Relaxed structures: Fm-3m Al(111) on I4/mmm CsAuCl3(112)

11 cells of Al(111) on 1 of CsAuCl3(112), with [2-31] along [11-1]; the film is strained by +4.2% and −1.4% in the plane and −0.8% along its normal. The learned potential PET-MAD placed the film on the substrate, for up to three pairs of terminations. DFT then relaxed up to 6 Å on each side of the interface, with the rest of the substrate held and the rest of the film rigid, and the same atoms of each slab alone.

The interface (66 Al, 12 Au, 36 Cl and 12 Cs atoms), relaxed in r2SCAN+rVV10:
126
Lattice="7.4756 0 0 0 10.3613 0 0 0 50.4" pbc="T T F"
Cl 2.501 0 7.385
Cl 6.343 5.174 7.362
Au 4.325 0 8.848
Au 4.557 5.177 8.816
Cl 4.383 2.367 8.853
Cl 4.383 7.991 8.857
Cs 0.665 2.608 9.092
Cs 0.665 7.751 9.087
Cl 2.778 5.175 10.303
Cl 6.052 0.001 10.435
Cl 6.422 5.183 11.044
Cl 2.251 10.356 11.111
Au 0.59 0 12.709
Cs 4.328 2.59 12.709
Cl 0.59 2.828 12.709
Au 0.59 5.181 12.709
Cl 0.59 7.533 12.709
Cs 4.328 7.771 12.709
Cl 6.399 0 14.311
Cl 2.221 5.181 14.405
Cl 2.55 0 14.748
Cl 5.847 5.181 14.841
Au 4.181 0 16.444
Cl 4.181 2.353 16.444
Cs 0.443 2.59 16.444
Au 4.181 5.181 16.444
Cs 0.443 7.771 16.444
Cl 4.181 8.009 16.444
Cl 2.514 5.181 18.046
Cl 5.811 0 18.14
Cl 6.14 5.181 18.483
Cl 1.962 0 18.576
Au 0.295 0 20.179
Cs 4.033 2.59 20.179
Cl 0.295 2.828 20.179
Au 0.295 5.181 20.179
Cl 0.295 7.533 20.179
Cs 4.033 7.771 20.179
Cl 6.104 0 21.781
Cl 1.925 5.181 21.875
Cl 2.255 0 22.217
Cl 5.552 5.181 22.311
Cs 0.231 2.587 23.842
Cs 0.212 7.741 23.793
Cl 3.91 7.93 23.776
Cl 3.94 2.38 23.874
Au 3.945 10.337 23.876
Au 3.945 5.142 23.982
Cl 5.715 10.304 25.482
Cl 2.287 5.103 25.602
Cs 3.969 7.733 27.091
Cl 1.602 0.217 27.251
Cs 4.145 2.52 27.293
Cl 6.386 4.972 27.376
Cl 0.64 7.608 28.48
Cl 5.173 10.052 29.134
Cl 1.374 3.015 29.263
Cl 3.561 5.38 29.386
Au 0.98 0.315 29.672
Au 6.863 5.454 29.78
Al 0.531 8.388 30.554
Al 5.151 9.604 31.339
Al 1.704 3.028 31.509
Al 2.468 0.124 31.648
Al 6.408 3.884 31.643
Al 3.749 4.924 31.552
Al 5.856 6.951 31.632
Al 7.11 1.158 31.668
Al 4.379 2.089 31.738
Al 1.049 5.838 31.679
Al 3.05 7.775 31.718
Al 6.731 9.888 33.816
Al 4.038 0.469 33.933
Al 1.301 1.444 33.856
Al 3.294 3.351 33.941
Al 0.584 4.265 33.89
Al 5.36 5.229 33.859
Al 2.682 6.152 33.908
Al 7.422 7.107 33.884
Al 4.697 8.067 33.936
Al 1.929 9.01 33.921
Al 6.009 2.392 33.975
Al 5.625 0.82 36.177
Al 2.906 1.761 36.177
Al 0.188 2.703 36.177
Al 4.945 3.645 36.177
Al 2.227 4.587 36.177
Al 6.984 5.529 36.177
Al 4.265 6.471 36.177
Al 1.547 7.413 36.177
Al 6.304 8.355 36.177
Al 3.586 9.297 36.177
Al 0.867 10.239 36.177
Al 2.453 0.192 38.454
Al 7.21 1.133 38.454
Al 4.492 2.075 38.454
Al 1.774 3.017 38.454
Al 6.531 3.959 38.454
Al 3.812 4.901 38.454
Al 1.094 5.843 38.454
Al 5.851 6.785 38.454
Al 3.133 7.727 38.454
Al 0.414 8.669 38.454
Al 5.171 9.611 38.454
Al 4.073 0.483 40.725
Al 1.355 1.425 40.725
Al 6.112 2.367 40.725
Al 3.394 3.309 40.725
Al 0.675 4.251 40.725
Al 5.432 5.193 40.725
Al 2.714 6.135 40.725
Al 7.471 7.077 40.725
Al 4.753 8.019 40.725
Al 2.034 8.961 40.725
Al 6.792 9.903 40.725
Al 5.676 0.785 43.025
Al 2.958 1.727 43.025
Al 0.239 2.669 43.025
Al 4.997 3.611 43.025
Al 2.278 4.553 43.025
Al 7.035 5.495 43.025
Al 4.317 6.437 43.025
Al 1.599 7.379 43.025
Al 6.356 8.321 43.025
Al 3.638 9.263 43.025
Al 0.919 10.204 43.025

The slab of I4/mmm CsAuCl3(112) alone (12 Au, 36 Cl and 12 Cs atoms), relaxed in r2SCAN+rVV10:
60
Lattice="7.4756 0 0 0 10.3613 0 0 0 35.84" pbc="T T F"
Cl 2.501 0 6.988
Cl 6.343 5.174 6.965
Au 4.557 5.177 8.419
Au 4.325 0 8.451
Cl 4.383 2.367 8.456
Cl 4.383 7.991 8.46
Cs 0.665 2.608 8.695
Cs 0.665 7.751 8.69
Cl 2.778 5.175 9.907
Cl 6.052 0.001 10.039
Cl 6.422 5.183 10.648
Cl 2.251 10.356 10.714
Au 0.59 0 12.312
Cs 4.328 2.59 12.312
Cl 0.59 2.828 12.312
Au 0.59 5.181 12.312
Cl 0.59 7.533 12.312
Cs 4.328 7.771 12.312
Cl 6.399 0 13.914
Cl 2.221 5.181 14.008
Cl 2.55 0 14.351
Cl 5.847 5.181 14.445
Au 4.181 0 16.047
Cl 4.181 2.353 16.047
Cs 0.443 2.59 16.047
Au 4.181 5.181 16.047
Cs 0.443 7.771 16.047
Cl 4.181 8.009 16.047
Cl 2.514 5.181 17.649
Cl 5.811 0 17.743
Cl 6.14 5.181 18.086
Cl 1.962 0 18.179
Au 0.295 0 19.782
Cs 4.033 2.59 19.782
Cl 0.295 2.828 19.782
Au 0.295 5.181 19.782
Cl 0.295 7.533 19.782
Cs 4.033 7.771 19.782
Cl 6.104 0 21.384
Cl 1.925 5.181 21.478
Cl 2.255 0 21.821
Cl 5.552 5.181 21.914
Au 3.875 0.004 23.506
Cl 3.877 2.376 23.508
Au 3.913 5.185 23.534
Cl 3.881 7.994 23.511
Cs 0.163 2.594 23.576
Cs 0.16 7.775 23.577
Cl 2.254 5.187 25.129
Cl 5.519 0.007 25.161
Cl 5.911 5.193 25.816
Cl 1.721 0.011 25.895
Cs 3.826 2.582 27.183
Cs 3.827 7.802 27.184
Au 7.434 0.011 27.398
Cl 0.102 2.806 27.367
Au 0.162 5.192 27.383
Cl 0.103 7.578 27.367
Cl 5.646 0.009 28.838
Cl 1.943 5.193 28.86

The strained slab of Fm-3m Al(111) alone (66 Al atoms), relaxed in r2SCAN+rVV10:
66
Lattice="7.4756 0 0 0 10.3613 0 0 0 25.6" pbc="T T F"
Al 2.373 0.212 7.094
Al 7.13 1.151 7.095
Al 4.412 2.094 7.094
Al 1.693 3.037 7.091
Al 6.448 3.977 7.093
Al 3.729 4.92 7.091
Al 1.01 5.862 7.093
Al 5.767 6.804 7.092
Al 3.049 7.747 7.094
Al 0.334 8.69 7.096
Al 5.09 9.628 7.094
Al 3.982 0.507 9.391
Al 1.263 1.45 9.392
Al 6.02 2.392 9.392
Al 3.301 3.334 9.391
Al 0.583 4.275 9.391
Al 5.34 5.217 9.391
Al 2.621 6.159 9.391
Al 7.379 7.101 9.392
Al 4.661 8.043 9.392
Al 1.943 8.985 9.392
Al 6.701 9.927 9.392
Al 5.596 0.802 11.661
Al 2.877 1.744 11.661
Al 0.159 2.686 11.661
Al 4.916 3.628 11.661
Al 2.198 4.57 11.661
Al 6.955 5.512 11.661
Al 4.237 6.454 11.661
Al 1.518 7.396 11.661
Al 6.276 8.338 11.661
Al 3.557 9.28 11.661
Al 0.839 10.222 11.661
Al 2.425 0.174 13.938
Al 7.182 1.117 13.938
Al 4.463 2.058 13.938
Al 1.745 3 13.938
Al 6.502 3.942 13.938
Al 3.784 4.884 13.938
Al 1.065 5.826 13.938
Al 5.822 6.768 13.938
Al 3.104 7.71 13.938
Al 0.386 8.652 13.938
Al 5.143 9.594 13.938
Al 4.045 0.467 16.209
Al 1.326 1.408 16.209
Al 6.083 2.35 16.209
Al 3.365 3.292 16.209
Al 0.647 4.234 16.209
Al 5.404 5.176 16.209
Al 2.685 6.118 16.209
Al 7.443 7.06 16.209
Al 4.724 8.002 16.209
Al 2.006 8.944 16.209
Al 6.763 9.886 16.209
Al 5.648 0.768 18.509
Al 2.929 1.71 18.509
Al 0.211 2.652 18.509
Al 4.968 3.594 18.509
Al 2.25 4.536 18.509
Al 7.007 5.478 18.509
Al 4.289 6.42 18.509
Al 1.57 7.362 18.509
Al 6.327 8.304 18.509
Al 3.609 9.246 18.509
Al 0.89 10.188 18.509
